Relaxed structures from a DFT study of B on In's site in InP (F-43m)

They can include metastable forms, forms that only their symmetry keeps from distorting, and reference structures, such as a clean host or a free molecule. Many lattices were held, and may come from another functional. Learned potentials proposed many of the starting structures, and made any amorphous part.

A supercell with the defect (1 B, 31 In and 32 P atoms), relaxed in r2SCAN:
64
Lattice="0 0 11.8134 0 11.8135 0 -11.8135 0 0" pbc="T T T"
In -5.906 0.001 0.001
In -3.046 3.046 0.001
B -5.896 5.895 0.012
In -0.001 5.906 0
In -8.764 8.764 0.008
P -7.129 4.691 1.215
P -4.692 7.129 1.215
P -10.29 1.524 1.45
P -4.432 1.481 1.474
P -1.48 4.433 1.474
P -10.336 7.383 1.473
P -7.383 10.337 1.474
P -1.524 10.29 1.45
In -8.862 0.015 2.945
In -11.802 2.962 2.946
In -5.906 3.047 2.86
In -8.768 5.926 2.859
In -3.046 5.906 2.86
In -5.926 8.768 2.859
In -0.014 8.861 2.945
In -2.961 11.802 2.945
P -7.363 1.522 4.385
P -1.48 1.48 4.426
P -4.432 4.432 4.426
P -10.29 4.456 4.383
P -7.381 7.381 4.434
P -1.521 7.363 4.385
P -10.335 10.336 4.428
P -4.456 10.29 4.382
In -5.908 0.002 5.905
In -0.004 0.004 5.902
In -8.861 2.962 5.892
In -2.962 2.961 5.918
In -5.906 5.906 5.905
In -0.002 5.908 5.905
In -8.86 8.86 5.918
In -2.962 8.862 5.892
P -10.335 1.479 7.384
P -4.457 1.524 7.43
P -7.382 4.433 7.383
P -1.525 4.456 7.43
P -10.288 7.356 7.431
P -4.433 7.383 7.383
P -7.356 10.288 7.432
P -1.479 10.336 7.385
In -2.962 0.015 8.859
In -0.015 2.962 8.858
In -11.801 8.86 8.86
In -8.86 11.802 8.86
In -5.926 3.048 8.953
In -8.764 5.899 8.956
In -3.048 5.926 8.952
In -5.899 8.764 8.956
P -7.381 1.473 10.339
P -10.337 4.433 10.337
P -1.473 7.381 10.339
P -4.433 10.337 10.337
P -1.522 1.522 10.357
P -10.288 10.289 10.364
P -4.691 4.691 10.592
P -7.112 7.112 10.609
In -0.002 0.002 11.812
In -8.768 3.048 11.794
In -3.048 8.768 11.795

A supercell with the defect (1 B, 31 In and 32 P atoms), relaxed in HSE06:
64
Lattice="0 0 11.8134 0 11.8135 0 -11.8135 0 0" pbc="T T T"
In -5.906 0.001 0.001
In -0.001 0.002 0
In -3.047 3.047 0.003
B -5.897 5.897 0.009
In -0.002 5.906 0
In -8.763 8.764 0.01
P -7.126 4.693 1.213
P -4.693 7.127 1.214
P -10.29 1.526 1.45
P -4.433 1.481 1.474
P -1.48 4.433 1.474
P -10.337 7.382 1.473
P -7.383 10.337 1.474
P -1.524 10.29 1.45
In -8.861 0.016 2.946
In -11.801 2.961 2.946
In -5.903 3.047 2.859
In -8.767 5.926 2.857
In -3.047 5.903 2.859
In -5.927 8.766 2.858
In -0.015 8.861 2.945
In -2.961 11.801 2.946
P -7.361 1.523 4.384
P -1.482 1.481 4.426
P -4.433 4.433 4.426
P -10.29 4.456 4.382
P -7.381 7.381 4.433
P -1.522 7.362 4.384
P -10.336 10.336 4.428
P -4.457 10.289 4.382
In -5.907 0.001 5.905
In -0.006 0.005 5.902
In -8.861 2.961 5.891
In -2.962 2.961 5.92
In -5.906 5.906 5.905
In -0.001 5.907 5.905
In -8.86 8.86 5.919
In -2.961 8.86 5.891
P -10.336 1.479 7.384
P -4.457 1.525 7.431
P -7.382 4.433 7.383
P -1.525 4.457 7.43
P -10.288 7.356 7.431
P -4.433 7.383 7.383
P -7.356 10.289 7.431
P -1.479 10.335 7.385
In -2.961 0.015 8.86
In -0.016 2.961 8.859
In -11.799 8.86 8.861
In -8.86 11.801 8.86
In -5.927 3.049 8.954
In -8.763 5.897 8.956
In -3.049 5.927 8.953
In -5.896 8.764 8.956
P -7.381 1.474 10.339
P -10.337 4.434 10.337
P -1.474 7.381 10.339
P -4.433 10.337 10.338
P -1.522 1.522 10.358
P -10.288 10.289 10.364
P -4.693 4.693 10.593
P -7.112 7.113 10.607
In -8.767 3.049 11.793
In -3.049 8.767 11.794

A supercell with the defect (1 B, 31 In and 32 P atoms), relaxed in PBEsol:
64
Lattice="0 0 11.8134 0 11.8135 0 -11.8135 0 0" pbc="T T T"
In -5.906 0.002 0.001
In -3.047 3.047 0
B -5.891 5.89 0.016
In -0.002 5.906 0.001
In -8.759 8.758 0.01
P -7.124 4.697 1.21
P -4.697 7.124 1.21
P -10.289 1.527 1.448
P -1.527 10.289 1.448
P -4.433 1.481 1.474
P -1.482 4.433 1.474
P -10.338 7.383 1.473
P -7.383 10.338 1.473
In -8.864 0.017 2.945
In -11.801 2.962 2.945
In -5.907 3.048 2.859
In -8.765 5.928 2.855
In -3.047 5.907 2.86
In -5.928 8.764 2.855
In -0.017 8.864 2.945
In -2.962 11.801 2.945
P -7.363 1.523 4.384
P -1.482 1.482 4.425
P -4.433 4.433 4.425
P -10.289 4.459 4.38
P -7.381 7.382 4.434
P -1.522 7.364 4.384
P -10.335 10.336 4.428
P -4.459 10.289 4.379
In -5.908 0.001 5.906
In -0.006 0.006 5.901
In -8.864 2.962 5.89
In -2.962 2.962 5.919
In -5.906 5.906 5.905
In -0.001 5.908 5.905
In -8.86 8.861 5.922
In -2.962 8.864 5.89
P -10.336 1.479 7.384
P -4.459 1.527 7.431
P -7.383 4.433 7.382
P -1.527 4.459 7.431
P -10.285 7.353 7.434
P -4.433 7.384 7.382
P -7.353 10.285 7.435
P -1.478 10.336 7.384
In -2.962 0.017 8.856
In -0.017 2.962 8.856
In -11.797 8.861 8.859
In -8.86 11.799 8.859
In -5.928 3.052 8.956
In -8.758 5.896 8.962
In -3.052 5.928 8.956
In -5.896 8.758 8.963
P -7.381 1.472 10.339
P -10.338 4.433 10.337
P -1.471 7.382 10.338
P -4.433 10.338 10.337
P -1.522 1.522 10.356
P -10.284 10.286 10.367
P -4.697 4.697 10.596
P -7.101 7.101 10.619
In -0.001 0.001 11.812
In -8.765 3.051 11.792
In -3.051 8.765 11.792

A supercell with the defect (1 B, 31 In and 32 P atoms), relaxed in RPBE:
64
Lattice="0 0 11.8134 0 11.8135 0 -11.8135 0 0" pbc="T T T"
In -5.906 0.001 0.001
B -5.892 5.891 0.016
In -0.001 5.906 0.001
In -8.756 8.757 0.005
P -7.121 4.699 1.207
P -4.699 7.12 1.207
P -10.288 1.528 1.446
P -1.528 10.289 1.446
P -4.432 1.482 1.474
P -1.482 4.433 1.474
P -10.338 7.384 1.474
P -7.384 10.337 1.474
In -8.864 0.017 2.945
In -11.801 2.961 2.945
In -5.91 3.05 2.857
In -8.763 5.924 2.853
In -3.049 5.911 2.857
In -5.924 8.763 2.853
In -0.017 8.865 2.945
In -2.962 11.801 2.945
P -7.361 1.523 4.384
P -1.482 1.482 4.425
P -4.432 4.433 4.425
P -10.288 4.46 4.379
P -7.382 7.381 4.434
P -1.522 7.362 4.384
P -10.335 10.336 4.428
P -4.46 10.288 4.379
In -5.908 0.001 5.905
In -0.006 0.006 5.901
In -8.865 2.962 5.89
In -2.962 2.962 5.919
In -5.906 5.906 5.905
In -0.001 5.908 5.906
In -8.861 8.861 5.921
In -2.962 8.864 5.89
P -10.336 1.478 7.385
P -4.46 1.528 7.432
P -7.384 4.433 7.383
P -1.528 4.46 7.432
P -10.284 7.352 7.435
P -4.433 7.384 7.383
P -7.351 10.284 7.436
P -1.479 10.336 7.384
In -2.962 0.017 8.856
In -0.017 2.962 8.856
In -11.799 8.861 8.859
In -8.86 11.798 8.859
In -5.924 3.054 8.958
In -8.756 5.902 8.964
In -3.053 5.924 8.958
In -5.902 8.756 8.965
P -7.381 1.472 10.338
P -10.337 4.433 10.336
P -1.471 7.381 10.338
P -4.433 10.337 10.336
P -1.523 1.523 10.358
P -10.284 10.285 10.368
P -4.699 4.7 10.6
P -7.099 7.098 10.622
In -0.001 0.001 11.812
In -3.05 3.05 11.81
In -8.763 3.053 11.796
In -3.053 8.762 11.796
